Relaxed structures: Pm-3m AuZn(110) on Fm-3m SrS(100)

4 cells of AuZn(110) on 3 of SrS(100), with [001] along [001]; the film is strained by +1.8% and −4.1% in the plane and +2.3% along its normal. The learned potential PET-MAD placed the film on the substrate, for up to three pairs of terminations. DFT then relaxed up to 6 Å on each side of the interface, with the rest of the substrate held and the rest of the film rigid, and the same atoms of each slab alone.

The interface (24 Au, 18 S, 18 Sr and 24 Zn atoms), relaxed in r2SCAN+rVV10:
84
Lattice="4.2603 4.2603 0 -8.5205 4.2603 0 0 0 43.2" pbc="T T F"
S 0.004 0.003 6.837
S -4.257 4.264 6.837
S 0.004 4.264 6.837
Sr -2.126 2.133 6.883
Sr -6.387 6.393 6.883
Sr -2.126 6.393 6.883
Sr 0.005 0.004 9.825
S -2.127 2.134 9.84
S 2.133 2.134 9.84
Sr -4.255 4.264 9.825
Sr 0.005 4.264 9.825
S -2.127 6.395 9.84
S 0 0 12.847
Sr -2.13 2.13 12.847
Sr 2.13 2.13 12.847
S -4.26 4.26 12.847
S 0 4.26 12.847
Sr -2.13 6.39 12.847
Sr 0 0 15.859
S -2.13 2.13 15.859
S 2.13 2.13 15.859
Sr -4.26 4.26 15.859
Sr 0 4.26 15.859
S -2.13 6.39 15.859
Sr -2.129 2.132 18.846
S -0.002 0.018 18.861
S -4.242 4.259 18.858
S 0.002 4.261 18.885
Sr -6.38 6.396 18.863
Sr -2.124 6.401 18.861
S -6.368 6.407 21.813
S -2.112 6.412 21.805
S -2.132 2.131 21.855
Sr -8.483 4.254 21.87
Sr -4.266 4.299 21.866
Sr 0 4.261 21.898
Zn -2.269 2.013 24.259
Au -4.902 2.487 24.881
Au 2.461 3.631 24.905
Au 0.288 1.434 25.012
Au -2.867 4.59 25.01
Zn -5.556 5.178 25.041
Zn -3.351 7.278 25.058
Zn -0.168 4.129 25.18
Zn 1.377 2.58 27.183
Zn -3.994 3.558 27.195
Zn 3.455 4.632 27.203
Zn -1.782 5.745 27.171
Au -1.343 3.016 27.3
Au -6.643 4.154 27.347
Au -4.471 6.238 27.311
Au 0.846 5.214 27.424
Au 0.31 1.47 29.507
Au 2.414 3.609 29.546
Au -2.906 4.681 29.484
Zn -2.356 2.036 29.608
Au -5.04 2.529 29.554
Zn -0.273 4.114 29.566
Zn -5.558 5.207 29.572
Zn -3.451 7.336 29.571
Zn 1.471 2.425 31.802
Au -1.192 2.958 31.802
Zn -3.854 3.49 31.802
Au -6.517 4.023 31.802
Zn 3.601 4.556 31.802
Au 0.938 5.088 31.802
Zn -1.724 5.621 31.802
Au -4.387 6.153 31.802
Au 0.407 1.361 34.034
Au 2.537 3.491 34.034
Au -2.788 4.556 34.034
Au -0.658 6.686 34.034
Zn -2.257 1.893 34.078
Zn -0.127 4.023 34.078
Zn -5.453 5.088 34.078
Zn -3.322 7.218 34.078
Au -1.189 2.952 36.328
Au -6.514 4.017 36.328
Au 0.942 5.082 36.328
Au -4.384 6.147 36.328
Zn 1.474 2.421 36.397
Zn -3.851 3.486 36.397
Zn 3.604 4.551 36.397
Zn -1.721 5.616 36.397

The strained slab of Pm-3m AuZn(110) alone (24 Au and 24 Zn atoms), relaxed in r2SCAN+rVV10:
48
Lattice="4.2603 4.2603 0 -8.5205 4.2603 0 0 0 25.6" pbc="T T F"
Au 0.408 1.362 7.125
Zn -2.252 1.9 7.091
Au 2.535 3.497 7.12
Zn -0.128 4.022 7.092
Au -2.788 4.56 7.12
Zn -5.45 5.092 7.095
Au -0.658 6.688 7.128
Zn -3.321 7.221 7.094
Zn 1.448 2.456 9.339
Zn -3.876 3.522 9.34
Zn 3.574 4.582 9.34
Zn -1.751 5.646 9.341
Au -6.541 4.05 9.448
Au 0.912 5.118 9.443
Au -4.411 6.181 9.45
Au -1.212 2.982 9.453
Au 0.374 1.395 11.66
Zn -2.291 1.926 11.688
Au 2.506 3.523 11.66
Zn -0.156 4.061 11.688
Au -2.818 4.587 11.662
Zn -5.484 5.124 11.688
Au -0.691 6.721 11.658
Zn -3.354 7.254 11.689
Zn 1.483 2.418 13.926
Au -1.179 2.95 13.926
Zn -3.842 3.483 13.926
Au -6.505 4.015 13.926
Zn 3.613 4.548 13.926
Au 0.951 5.08 13.926
Zn -1.712 5.613 13.926
Au -4.375 6.145 13.926
Au 0.42 1.353 16.159
Zn -2.245 1.885 16.202
Au 2.55 3.483 16.159
Zn -0.115 4.015 16.202
Au -2.775 4.548 16.159
Zn -5.44 5.08 16.202
Au -0.645 6.678 16.159
Zn -3.31 7.21 16.202
Zn 1.486 2.413 18.521
Au -1.176 2.944 18.452
Zn -3.839 3.478 18.521
Au -6.502 4.009 18.452
Zn 3.617 4.543 18.521
Au 0.954 5.074 18.452
Zn -1.709 5.608 18.521
Au -4.371 6.139 18.452
